Relaxed point defects in Zr2CN4 (P-3m1)

Each is one defect in a periodic cell, named by the atoms that it adds and removes. Nearby atoms may have rearranged, and its site needn't be the most stable one. Unless it was free, the lattice is the bulk crystal's, which may come from another functional.

N in place of one Zr atom (C9N37Zr17, charge -4, atomic moments summing to 0.7 μB), loosely relaxed in r2SCAN+rVV10:
63
Lattice="5.3115 -3.0666 -8.0436 0 6.1332 -8.0436 5.3115 3.0666 8.0436" pbc="T T T"
N 5.293 2.616 -14.904
N 3.513 4.005 -12.854
N 7.102 4.016 -12.861
N 5.308 0.952 -12.832
Zr 3.579 4.026 -10.795
Zr 7.034 4.037 -10.796
Zr 5.31 0.968 -10.663
N 5.324 2.849 -9.39
C 5.311 3.442 -8.301
N 5.301 4.048 -7.271
N 1.735 2.97 -6.775
N 8.885 2.968 -6.772
N 3.487 6.199 -6.739
N 7.122 6.196 -6.74
N 5.309 1.465 -6.266
Zr 3.435 1.97 -5.357
Zr 5.317 5.118 -5.369
Zr 7.187 1.971 -5.347
Zr 1.742 5.115 -5.318
Zr 8.874 5.108 -5.319
N 5.309 0.965 -4.995
N 3.556 4.034 -4.919
N 7.062 4.022 -4.908
N 1.706 0.959 -4.768
N 8.911 0.952 -4.769
N 5.311 7.133 -4.821
N 3.54 1.991 -3.182
N 7.08 1.981 -3.173
N 1.801 5.018 -3.158
N 8.828 5.009 -3.158
N 5.317 5.061 -3.153
N 5.305 -1.001 -2.891
Zr 5.303 0.978 -2.713
Zr 3.55 4.029 -2.714
Zr 7.074 4.024 -2.706
Zr 5.316 7.115 -2.661
Zr 1.755 0.987 -2.618
Zr 8.863 0.98 -2.624
N 1.78 3.016 -1.253
N 8.843 3.017 -1.25
N 5.31 2.992 -1.209
N 3.592 6.02 -1.182
N 7.052 6.032 -1.186
N 3.448 0.138 -1.142
N 7.188 0.119 -1.143
C 2.033 3.044 -0.039
C 5.313 3.032 0.026
C 8.592 3.036 -0.037
C 3.581 6.021 0.043
C 7.051 6.03 0.039
C 5.309 8.975 -0.007
C 3.463 0.106 0.078
C 7.156 0.094 0.077
N 2.312 3.091 1.134
N 8.329 3.075 1.141
N 5.318 3.069 1.246
Zr 3.492 1.973 2.744
Zr 7.141 1.977 2.744
Zr 5.311 5.057 2.759
N 5.311 5.063 4.941
N 3.537 1.989 4.971
N 7.092 2.002 4.965
N 5.327 3.044 6.816

N in place of one Zr atom (C9N37Zr17, charge -6, atomic moments summing to 0.7 μB), loosely relaxed in r2SCAN+rVV10:
63
Lattice="5.3115 -3.0666 -8.0436 0 6.1332 -8.0436 5.3115 3.0666 8.0436" pbc="T T T"
N 5.354 2.728 -14.951
N 5.358 1.065 -12.888
N 3.482 4.063 -12.9
Zr 3.457 4.07 -10.806
Zr 7.057 4.24 -10.77
Zr 5.324 1.044 -10.736
N 5.199 5.064 -10.591
N 5.172 2.674 -9.109
C 8.884 3.146 -8.003
C 5.24 2.807 -7.913
C 3.224 6.16 -7.907
N 7.65 0.364 -7.036
N 1.453 2.914 -6.976
N 3.283 0.222 -6.893
N 7.076 6.12 -6.859
N 8.822 3.142 -6.777
N 5.303 2.975 -6.686
N 3.43 6.189 -6.684
N 5.783 -0.773 -5.519
Zr 7.047 2.023 -5.312
Zr 5.208 5.03 -5.313
Zr 8.873 5.154 -5.333
Zr 1.714 5.369 -5.263
Zr 3.779 1.843 -5.246
N 6.712 -1.597 -4.895
N 5.511 0.437 -4.905
N 8.939 1.07 -4.868
N 3.368 3.997 -4.916
N 7.068 4.138 -4.899
N 5.32 7.11 -4.908
N 1.813 1.032 -4.85
N 7.2 2.079 -3.177
N 5.222 5.08 -3.18
N 8.845 5.061 -3.176
N 1.762 5.247 -3.1
N 3.596 1.927 -3.039
Zr 5.424 0.987 -2.768
Zr 3.477 4.023 -2.809
Zr 7.054 4.083 -2.761
Zr 5.288 7.133 -2.752
Zr 1.758 1.019 -2.696
Zr 8.919 1.044 -2.728
N 7.066 6.121 -1.358
N 7.304 0.113 -1.252
N 8.894 3.027 -1.267
N 1.762 3.073 -1.344
N 5.421 3.094 -1.23
N 3.626 6.219 -1.185
N 3.043 -0.022 -1.053
C 2.049 3.253 -0.151
C 6.906 6.048 -0.129
C 5.318 9.061 -0.059
C 7.195 0.053 -0.033
C 5.385 3.046 -0.003
C 8.757 3.153 -0.045
N 5.348 2.99 1.221
Zr 7.114 2.041 2.697
Zr 3.522 2.063 2.704
Zr 5.391 5.146 2.718
N 3.59 2.057 4.848
N 7.007 2.06 4.843
N 5.357 5.166 4.865
N 5.281 3.102 6.761

N in place of one Zr atom (C9N37Zr17, charge +2, atomic moments summing to 0.8 μB), loosely relaxed in r2SCAN+rVV10:
63
Lattice="5.3115 -3.0666 -8.0436 0 6.1332 -8.0436 5.3115 3.0666 8.0436" pbc="T T T"
N 5.306 2.671 -15.047
N 5.314 1.014 -12.902
Zr 5.309 1.041 -10.751
Zr 3.548 4.112 -10.492
Zr 7.064 4.114 -10.492
N 5.307 5.124 -10.5
N 5.311 2.758 -9.126
C 5.315 2.754 -7.909
N 3.197 0.222 -7.001
N 7.433 0.23 -7.007
N 1.728 3.05 -6.794
N 8.88 3.068 -6.79
N 5.314 2.795 -6.673
N 3.29 6.293 -6.683
N 7.339 6.295 -6.678
Zr 3.514 1.975 -5.412
Zr 7.114 1.98 -5.411
Zr 1.683 5.146 -5.403
Zr 8.941 5.136 -5.408
Zr 5.312 5.121 -5.346
N 5.311 -1.008 -5.018
N 3.485 4.08 -4.953
N 5.308 7.223 -4.954
N 4.165 -1.656 -4.936
N 6.459 -1.661 -4.926
N 5.306 0.315 -4.905
N 1.754 1.045 -4.857
N 8.87 1.043 -4.86
N 7.133 4.077 -4.944
N 3.664 1.991 -3.29
N 6.964 1.988 -3.282
N 1.774 5.264 -3.284
N 8.855 5.263 -3.286
N 5.316 5.126 -3.232
Zr 3.521 4.095 -2.787
Zr 7.101 4.09 -2.78
Zr 5.309 7.195 -2.795
Zr 1.768 1.035 -2.705
Zr 8.852 1.034 -2.711
Zr 5.306 1.024 -2.461
N 1.827 3.113 -1.398
N 8.799 3.109 -1.393
N 5.308 3.058 -1.211
N 3.526 6.143 -1.208
N 7.102 6.152 -1.211
N 7.364 0.148 -1.089
N 3.258 0.173 -1.093
C 1.964 3.2 -0.163
C 8.659 3.196 -0.158
C 5.31 8.984 -0.16
C 5.314 3.097 0.02
C 3.556 6.135 0.022
C 7.064 6.13 0.02
C 3.256 0.178 0.125
C 7.372 0.166 0.129
N 5.318 3.118 1.25
Zr 3.477 2.12 2.636
Zr 7.151 2.122 2.634
Zr 5.315 5.121 2.659
N 3.419 1.979 4.759
N 7.208 1.983 4.756
N 5.314 5.123 4.848
N 5.314 3.013 6.648

N in place of one C atom (C8N37Zr18, charge +1), loosely relaxed in r2SCAN+rVV10:
63
Lattice="5.3115 -3.0666 -8.0436 0 6.1332 -8.0436 5.3115 3.0666 8.0436" pbc="T T T"
N 5.32 3.064 -14.909
N 5.309 1.035 -12.922
N 3.551 4.082 -12.924
N 7.068 4.082 -12.92
Zr 5.31 1.02 -10.721
Zr 3.535 4.094 -10.722
Zr 7.084 4.095 -10.722
N 5.314 3.063 -9.278
C 5.31 3.066 -8.05
N 0 6.132 -8.044
N 3.557 -0.011 -6.815
N 7.056 -0.011 -6.814
N 1.764 3.092 -6.815
N 5.306 3.069 -6.82
N 8.849 3.093 -6.815
N 3.513 6.124 -6.814
N 7.1 6.124 -6.815
Zr 3.551 2.046 -5.373
Zr 7.074 2.046 -5.375
Zr 5.313 5.097 -5.373
Zr 5.314 -0.985 -5.304
Zr 1.808 5.086 -5.304
Zr 8.818 5.086 -5.304
N 1.778 1.026 -4.893
N 5.309 1.035 -4.866
N 8.841 1.028 -4.895
N 3.55 4.083 -4.866
N 7.068 4.082 -4.866
N 5.31 7.143 -4.895
N 3.556 2.049 -3.178
N 7.073 2.05 -3.178
N 5.314 5.095 -3.178
N 8.846 5.105 -3.15
N 5.312 -1.013 -3.149
N 1.781 5.105 -3.149
Zr 1.804 1.046 -2.738
Zr 5.311 1.032 -2.673
Zr 8.815 1.045 -2.739
Zr 3.546 4.086 -2.671
Zr 7.073 4.087 -2.673
Zr 5.31 7.116 -2.739
N 3.523 0.008 -1.23
N 7.11 0.008 -1.231
N 1.775 3.038 -1.23
N 8.858 3.038 -1.231
N 5.317 3.062 -1.227
N 3.568 6.142 -1.231
N 7.065 6.142 -1.231
C 3.52 0 -0.001
C 7.103 -0.001 -0.001
C 1.76 3.048 0
C 8.862 3.048 -0.001
C 5.312 3.065 0.004
C 3.552 6.15 -0.001
C 7.071 6.149 -0.001
N 5.308 3.068 1.232
Zr 3.539 2.037 2.68
Zr 7.087 2.037 2.678
Zr 5.314 5.111 2.679
N 3.557 2.05 4.876
N 7.072 2.05 4.879
N 5.313 5.095 4.878
N 5.303 3.066 6.866

Zr in place of one N atom (C9N35Zr19, charge +7), loosely relaxed in r2SCAN+rVV10:
63
Lattice="5.3115 -3.0666 -8.0436 0 6.1332 -8.0436 5.3115 3.0666 8.0436" pbc="T T T"
N 5.311 3.037 -14.903
N 5.302 1.016 -12.936
N 3.702 4.182 -12.812
N 6.918 4.185 -12.809
Zr 5.316 0.958 -10.797
Zr 3.373 3.995 -10.772
Zr 7.239 3.996 -10.772
N 5.326 3.437 -9.38
C 5.304 2.854 -8.249
C 1.794 3.08 -8.029
C 8.822 3.083 -8.034
Zr 5.326 5.126 -7.947
N 5.29 2.742 -7.036
N 3.238 6.289 -7.039
N 7.363 6.301 -7.019
N 3.51 0.014 -6.857
N 7.105 0.011 -6.86
N 1.796 3.08 -6.801
N 8.824 3.075 -6.808
Zr 5.313 -1.028 -5.737
Zr 3.515 2.002 -5.38
Zr 7.105 2.002 -5.378
Zr 1.712 5.108 -5.37
Zr 8.902 5.108 -5.37
N 3.547 4.106 -4.968
Zr 5.318 5.104 -4.959
N 5.301 7.139 -4.97
N 1.768 1.02 -4.895
N 8.849 1.024 -4.897
N 7.077 4.095 -4.945
N 5.308 0.841 -4.778
N 3.526 2.078 -3.195
N 7.102 2.071 -3.187
N 1.797 5.073 -3.186
N 8.838 5.075 -3.168
N 5.313 5.11 -2.983
Zr 1.718 1.055 -2.762
Zr 8.903 1.055 -2.756
Zr 5.311 1.213 -2.735
Zr 3.491 4.056 -2.567
Zr 7.131 4.052 -2.57
Zr 5.311 7.218 -2.567
N 3.865 -0.17 -1.334
N 6.807 -0.162 -1.333
N 8.884 3.041 -1.271
N 1.747 3.054 -1.275
N 5.314 3.026 -1.221
N 7.108 6.149 -1.219
N 3.505 6.16 -1.225
C 3.344 0.108 -0.208
C 7.29 0.122 -0.194
C 5.31 3.035 0.013
C 1.776 3.069 -0.047
C 8.846 3.064 -0.044
N 5.306 3.039 1.24
Zr 5.312 5.106 2.584
Zr 3.516 2.086 2.661
Zr 7.104 2.08 2.668
N 3.582 2.042 4.847
N 5.314 5.105 4.775
N 7.045 2.044 4.86
N 5.301 3.092 6.769
C 5.306 3.057 7.996

Zr in place of one N atom (C9N35Zr19, charge -1), loosely relaxed in r2SCAN+rVV10:
63
Lattice="5.3115 -3.0666 -8.0436 0 6.1332 -8.0436 5.3115 3.0666 8.0436" pbc="T T T"
N 5.306 1.137 -13.111
N 3.516 4.107 -12.909
N 7.145 4.129 -12.868
Zr 5.304 1.054 -10.763
Zr 3.5 4.065 -10.698
Zr 7.134 4.071 -10.671
N 5.307 2.993 -9.273
C 3.564 0.018 -8.047
C 5.314 3.008 -8.045
C 3.575 6.112 -7.996
C 6.994 6.073 -7.984
N 8.933 3.171 -6.975
N 1.703 3.257 -6.983
N 3.546 0.019 -6.821
N 7.103 0.003 -6.817
N 5.318 3.028 -6.816
N 3.603 6.138 -6.765
N 7.02 6.102 -6.752
Zr 3.572 2.003 -5.356
Zr 7.106 1.986 -5.361
Zr 5.336 -1.064 -5.324
Zr 5.318 5.048 -5.335
Zr 1.913 5.159 -5.267
Zr 8.719 5.119 -5.248
N 1.762 1.03 -4.913
N 5.333 0.98 -4.87
N 8.889 1.019 -4.865
N 3.575 4.024 -4.854
N 7.044 3.999 -4.833
N 5.318 7.077 -4.782
N 3.576 1.989 -3.16
N 1.746 5.081 -3.192
N 8.845 5.079 -3.192
N 5.309 -1.086 -3.15
N 7.104 1.966 -3.136
N 5.316 4.99 -3.138
Zr 5.326 0.96 -2.67
Zr 8.914 1.048 -2.655
Zr 1.773 1.055 -2.691
Zr 7.095 4.033 -2.613
Zr 3.509 4.054 -2.625
Zr 5.318 6.956 -2.574
N 3.349 5.879 -1.345
N 7.249 5.917 -1.348
N 6.955 -0.086 -1.164
N 3.558 -0.047 -1.179
N 5.343 2.994 -1.176
N 1.791 3.06 -1.231
N 8.896 3.077 -1.234
N 0.224 0.578 -1.126
C 10.112 0.457 -0.156
C 3.778 6.411 -0.249
C 6.822 6.408 -0.239
C 5.325 2.988 0.049
C 1.792 3.068 -0.002
Zr 5.272 7.676 0.687
N 5.307 2.986 1.28
Zr 7.048 2.026 2.744
Zr 5.314 5.121 2.652
Zr 3.612 2.033 2.764
N 5.337 5.207 4.787
N 7.043 2.059 4.944
N 3.615 2.069 5.007

Zr in place of one N atom (C9N35Zr19, charge -3), loosely relaxed in r2SCAN+rVV10:
63
Lattice="5.3115 -3.0666 -8.0436 0 6.1332 -8.0436 5.3115 3.0666 8.0436" pbc="T T T"
N 5.302 1.086 -13.13
N 3.554 4.116 -12.95
N 7.064 4.097 -12.958
Zr 5.309 1.055 -10.828
Zr 3.537 4.029 -10.68
Zr 7.061 4.017 -10.695
N 5.335 3.054 -9.316
C 3.588 0.009 -8.06
C 7.039 0.013 -8.052
C 5.328 3.045 -8.085
C 3.603 6.145 -7.982
N 1.906 3.025 -6.878
N 5.317 3.045 -6.86
N 8.748 2.984 -6.926
N 3.566 0.038 -6.831
N 7.064 0.03 -6.821
N 3.638 6.164 -6.749
N 6.989 6.173 -6.737
Zr 3.538 2.073 -5.364
Zr 7.093 2.076 -5.372
Zr 1.922 5.131 -5.371
Zr 8.729 5.151 -5.36
Zr 5.317 -0.968 -5.308
Zr 5.325 5.191 -5.243
N 1.786 1.003 -4.853
N 8.832 1.016 -4.853
N 5.313 1.061 -4.876
N 3.635 4.098 -4.821
N 7.017 4.098 -4.832
N 5.29 7.214 -4.771
N 1.74 5.063 -3.285
N 8.887 5.092 -3.281
N 5.308 -1.003 -3.165
N 3.541 2.064 -3.134
N 7.067 2.073 -3.137
N 5.327 5.184 -2.997
Zr 1.721 1.042 -2.66
Zr 5.307 1.05 -2.678
Zr 8.887 1.065 -2.656
Zr 3.531 4.139 -2.624
Zr 7.107 4.147 -2.613
Zr 5.258 7.249 -2.365
N 3.028 5.863 -1.282
N 3.597 0.012 -1.161
N 8.91 3.047 -1.244
N 1.714 3.063 -1.235
N 5.301 3.05 -1.157
N 7.668 5.803 -1.215
N 6.985 0.035 -1.15
C 5.283 8.918 -0.397
C 3.661 6.182 -0.2
C 7.022 6.195 -0.171
C 6.998 0.03 0.071
C 5.305 3.04 0.066
Zr 5.329 7.214 0.724
N 5.308 3.025 1.297
Zr 5.314 5.055 2.707
Zr 3.553 2.047 2.757
Zr 7.057 2.039 2.773
N 5.314 5.207 4.746
N 3.483 2.048 4.993
N 7.101 2.02 4.991
N 5.299 3.607 6.658

Zr in place of one N atom (C9N35Zr19, charge +4, atomic moments summing to 0.6 μB), loosely relaxed in r2SCAN+rVV10:
63
Lattice="5.3115 -3.0666 -8.0436 0 6.1332 -8.0436 5.3115 3.0666 8.0436" pbc="T T T"
N 7.064 4.106 -12.961
N 3.554 4.118 -12.943
Zr 3.574 4.116 -10.77
Zr 7.046 4.12 -10.772
Zr 5.309 1.051 -10.449
N 5.311 3.077 -9.23
C 2.046 2.923 -8.151
C 8.563 2.927 -8.162
C 3.503 0.036 -7.988
C 7.118 0.028 -7.988
C 5.317 3.089 -7.997
C 3.526 6.102 -8.036
C 7.095 6.122 -8.04
C 5.192 -2.827 -7.664
N 1.904 2.989 -6.918
N 8.704 3.011 -6.93
N 3.51 0.049 -6.761
N 7.097 0.052 -6.761
N 5.321 3.085 -6.772
N 3.504 6.09 -6.806
N 7.106 6.117 -6.809
Zr 5.313 -0.959 -5.384
Zr 5.319 5.096 -5.39
Zr 3.578 2.027 -5.32
Zr 7.048 2.037 -5.326
Zr 1.892 5.146 -5.275
Zr 8.75 5.177 -5.31
N 5.303 7.18 -4.969
N 1.785 1.05 -4.81
N 5.311 1.025 -4.831
N 8.835 1.057 -4.826
N 3.575 4.07 -4.837
N 7.071 4.089 -4.848
N 5.315 -1.005 -3.182
N 1.691 5.062 -3.194
N 5.319 5.125 -3.172
N 8.963 5.06 -3.217
N 3.563 2.036 -3.134
N 7.056 2.053 -3.142
Zr 5.316 7.176 -2.909
Zr 8.783 1.071 -2.669
Zr 3.556 4.063 -2.688
Zr 7.082 4.081 -2.698
Zr 5.31 1.017 -2.62
Zr 1.824 1.054 -2.644
N 3.454 6.101 -1.318
N 7.172 6.115 -1.308
N 3.542 -0.018 -1.224
N 7.092 -0.008 -1.226
N 1.815 3.083 -1.173
N 5.318 3.148 -1.2
N 8.818 3.102 -1.174
C 5.312 3.161 0.029
Zr 5.299 7.05 0.375
N 5.305 3.179 1.263
N 5.325 7.235 2.454
Zr 3.524 2.092 2.653
Zr 7.099 2.088 2.66
Zr 5.324 5.029 2.834
N 3.541 2.077 4.891
N 7.089 2.069 4.879
N 5.312 5.192 4.943
N 5.399 2.938 7.273

Zr in place of one N atom (C9N35Zr19, charge -2, atomic moments summing to 0.5 μB), loosely relaxed in r2SCAN+rVV10:
63
Lattice="5.3115 -3.0666 -8.0436 0 6.1332 -8.0436 5.3115 3.0666 8.0436" pbc="T T T"
N 5.318 1.114 -13.116
N 3.561 4.101 -12.964
N 7.132 4.084 -12.888
Zr 5.293 1.03 -10.77
Zr 3.554 4.045 -10.717
Zr 7.124 4.009 -10.665
N 5.287 3.001 -9.284
C 5.307 3.012 -8.054
C 7.034 -0.055 -8.026
C 3.534 0.076 -8.038
C 3.617 6.102 -7.988
C 6.957 6.115 -7.979
N 9.014 3.205 -6.963
N 1.866 3.281 -6.966
N 7.067 -0.013 -6.798
N 3.529 0.063 -6.812
N 5.325 3.028 -6.827
N 3.641 6.139 -6.756
N 6.987 6.129 -6.748
Zr 5.352 -1.043 -5.312
Zr 3.562 2.044 -5.339
Zr 7.09 2.017 -5.338
Zr 1.935 5.111 -5.29
Zr 5.327 5.131 -5.279
Zr 8.747 5.132 -5.32
N 5.317 1.007 -4.853
N 8.849 1.018 -4.884
N 1.747 1.071 -4.898
N 3.635 4.049 -4.803
N 7.036 4.046 -4.836
N 5.337 7.173 -4.776
N 5.338 -1.056 -3.163
N 1.74 5.028 -3.203
N 8.868 5.082 -3.246
N 3.547 2.011 -3.129
N 7.084 2.013 -3.122
N 5.319 5.109 -3.06
Zr 1.738 1.027 -2.676
Zr 5.308 0.988 -2.659
Zr 3.533 4.096 -2.597
Zr 7.101 4.1 -2.625
Zr 8.846 1.045 -2.529
Zr 5.418 7.149 -2.546
N 7.382 5.957 -1.34
N 3.603 -0.061 -1.169
N 6.913 -0.027 -1.157
N 1.698 2.97 -1.209
N 5.299 3.034 -1.174
N 8.845 3.154 -1.222
N 3.119 5.827 -1.228
C 9.894 0.29 -0.539
C 3.796 6.336 -0.253
C 6.917 6.369 -0.209
C 5.306 3.037 0.051
Zr 5.343 7.671 0.596
N 5.317 3.038 1.28
Zr 7.092 2.06 2.712
Zr 5.272 5.116 2.673
Zr 3.585 2.043 2.784
N 7.149 2.057 4.854
N 5.284 5.152 4.85
N 3.556 2.044 5.019
N 5.675 2.984 6.89

C in place of one N atom (C10N35Zr18, charge -1), relaxed in r2SCAN+rVV10:
63
Lattice="5.3115 -3.0666 -8.0436 0 6.1332 -8.0436 5.3115 3.0666 8.0436" pbc="T T T"
C 5.307 3.067 -14.857
N 5.311 1.003 -12.904
N 3.523 4.097 -12.906
N 7.096 4.095 -12.902
Zr 5.311 1.027 -10.736
Zr 3.543 4.089 -10.737
Zr 7.078 4.088 -10.735
N 5.318 3.061 -9.264
C 5.313 3.065 -8.036
N 3.51 0.019 -6.812
N 7.105 0.017 -6.812
N 1.768 3.038 -6.813
N 8.848 3.039 -6.812
N 5.309 3.068 -6.807
N 3.566 6.15 -6.812
N 7.049 6.15 -6.812
Zr 5.314 -1.07 -5.391
Zr 1.737 5.127 -5.392
Zr 8.892 5.128 -5.39
Zr 3.539 2.038 -5.339
Zr 7.086 2.039 -5.338
Zr 5.314 5.112 -5.339
N 1.762 1.02 -4.859
N 5.31 1.013 -4.884
N 8.855 1.02 -4.858
N 3.534 4.092 -4.884
N 7.086 4.092 -4.882
N 5.308 7.162 -4.859
N 5.314 -1.032 -3.172
N 3.54 2.04 -3.16
N 7.088 2.041 -3.159
N 1.767 5.112 -3.172
N 5.315 5.114 -3.16
N 8.862 5.113 -3.171
Zr 1.746 1.011 -2.668
Zr 5.31 1.017 -2.708
Zr 8.873 1.012 -2.667
Zr 3.535 4.094 -2.707
Zr 7.087 4.095 -2.706
Zr 5.311 7.185 -2.67
N 3.547 -0.011 -1.226
N 7.083 -0.008 -1.225
N 1.77 3.065 -1.226
N 5.316 3.061 -1.228
N 8.86 3.067 -1.226
N 3.541 6.131 -1.225
N 7.094 6.13 -1.226
C 3.553 0.003 0.003
C 7.069 0.005 0.004
C 1.781 3.071 0.003
C 5.311 3.065 0
C 8.842 3.074 0.003
C 3.54 6.12 0.004
C 7.085 6.12 0.003
N 5.306 3.07 1.23
Zr 3.546 2.043 2.7
Zr 7.08 2.043 2.7
Zr 5.313 5.102 2.699
N 3.536 2.04 4.874
N 7.093 2.038 4.874
N 5.312 5.116 4.874
N 5.324 3.059 6.729
C 5.314 3.063 7.99
